Relaxed structures: Os(0001) on N-ended TaN(0001) (tungsten carbide structure)

The metal film is strained to fit the substrate, and the learned potential PET-MAD placed it. DFT then relaxed the substrate's upper half and the film's two nearest planes, with the rest of the film rigid.

The substrate's slab alone (36 N and 36 Ta atoms), relaxed in r2SCAN+rVV10:
72
Lattice="0 -10.1492 0 8.7895 -5.0746 0 0 0 26.2101" pbc="T T F"
Ta 7.329 -12.69 5.5
Ta 2.934 -10.152 5.5
Ta 5.864 -10.152 5.5
Ta 1.469 -7.615 5.5
Ta 4.399 -7.615 5.5
Ta 7.329 -7.615 5.5
Ta 0.004 -5.078 5.5
Ta 2.934 -5.078 5.5
Ta 5.864 -5.078 5.5
Ta 1.469 -2.54 5.5
Ta 4.399 -2.54 5.5
Ta 0.005 -0.003 5.5
N 4.394 -10.994 6.962
N 7.324 -10.994 6.962
N 0 -8.457 6.962
N 2.929 -8.457 6.962
N 5.859 -8.457 6.962
N 1.464 -5.92 6.962
N 4.394 -5.92 6.962
N 7.324 -5.92 6.962
N 0 -3.382 6.962
N 2.929 -3.382 6.962
N 5.859 -3.382 6.962
N 1.465 -0.845 6.962
Ta 7.325 -12.687 8.377
Ta 2.93 -10.149 8.377
Ta 5.86 -10.149 8.377
Ta 1.465 -7.612 8.377
Ta 4.395 -7.612 8.377
Ta 7.325 -7.612 8.377
Ta 0 -5.075 8.377
Ta 2.93 -5.075 8.377
Ta 5.86 -5.075 8.377
Ta 1.465 -2.537 8.377
Ta 4.395 -2.537 8.377
Ta 0 0 8.377
N 4.395 -10.995 9.772
N 7.325 -10.995 9.772
N 0 -8.458 9.772
N 2.93 -8.458 9.772
N 5.86 -8.458 9.772
N 1.465 -5.92 9.772
N 4.395 -5.92 9.772
N 7.325 -5.92 9.772
N 0 -3.383 9.772
N 2.93 -3.383 9.772
N 5.86 -3.383 9.772
N 1.465 -0.846 9.772
Ta 4.395 -12.685 11.346
Ta 7.325 -12.685 11.346
Ta 0.001 -10.148 11.346
Ta 2.93 -10.148 11.346
Ta 5.86 -10.148 11.346
Ta 1.465 -7.611 11.346
Ta 4.395 -7.611 11.346
Ta 7.325 -7.611 11.346
Ta 0.001 -5.073 11.346
Ta 2.93 -5.073 11.346
Ta 5.86 -5.073 11.346
Ta 1.465 -2.536 11.346
N 5.861 -13.531 12.383
N 1.466 -10.994 12.383
N 4.396 -10.994 12.383
N 7.326 -10.994 12.383
N 0.001 -8.457 12.383
N 2.931 -8.457 12.383
N 5.861 -8.457 12.383
N 1.466 -5.919 12.383
N 4.396 -5.919 12.383
N 7.326 -5.919 12.383
N 0.001 -3.382 12.383
N 2.931 -3.382 12.383

The strained film alone (52 Os atoms), relaxed in r2SCAN+rVV10:
52
Lattice="0 -10.1492 0 8.7895 -5.0746 0 0 0 26.2101" pbc="T T F"
Os 8.756 -13.761 14.858
Os 6.052 -12.981 14.858
Os 8.08 -11.029 14.858
Os 5.376 -10.248 14.858
Os 2.671 -9.467 14.858
Os 7.404 -8.296 14.858
Os 4.7 -7.516 14.858
Os 1.995 -6.735 14.858
Os 6.728 -5.564 14.858
Os 4.024 -4.783 14.858
Os 1.319 -4.002 14.858
Os 3.348 -2.051 14.858
Os 0.643 -1.27 14.858
Os 7.179 -14.152 16.898
Os 6.503 -11.419 16.898
Os 3.798 -10.639 16.898
Os 1.094 -9.858 16.898
Os 8.531 -9.468 16.898
Os 5.826 -8.687 16.898
Os 3.122 -7.906 16.898
Os 0.418 -7.125 16.898
Os 7.855 -6.735 16.898
Os 5.15 -5.954 16.898
Os 2.446 -5.174 16.898
Os 4.474 -3.222 16.898
Os 1.77 -2.441 16.898
Os 8.756 -13.762 19.006
Os 6.051 -12.981 19.006
Os 8.08 -11.029 19.006
Os 5.375 -10.249 19.006
Os 2.671 -9.468 19.006
Os 7.404 -8.297 19.006
Os 4.699 -7.516 19.006
Os 1.995 -6.735 19.006
Os 6.728 -5.564 19.006
Os 4.023 -4.784 19.006
Os 1.319 -4.003 19.006
Os 3.347 -2.051 19.006
Os 0.642 -1.27 19.006
Os 7.178 -14.152 21.161
Os 6.502 -11.42 21.161
Os 3.798 -10.639 21.161
Os 1.093 -9.858 21.161
Os 8.53 -9.468 21.161
Os 5.826 -8.687 21.161
Os 3.122 -7.907 21.161
Os 0.417 -7.126 21.161
Os 7.854 -6.735 21.161
Os 5.15 -5.955 21.161
Os 2.445 -5.174 21.161
Os 4.474 -3.222 21.161
Os 1.769 -2.442 21.161
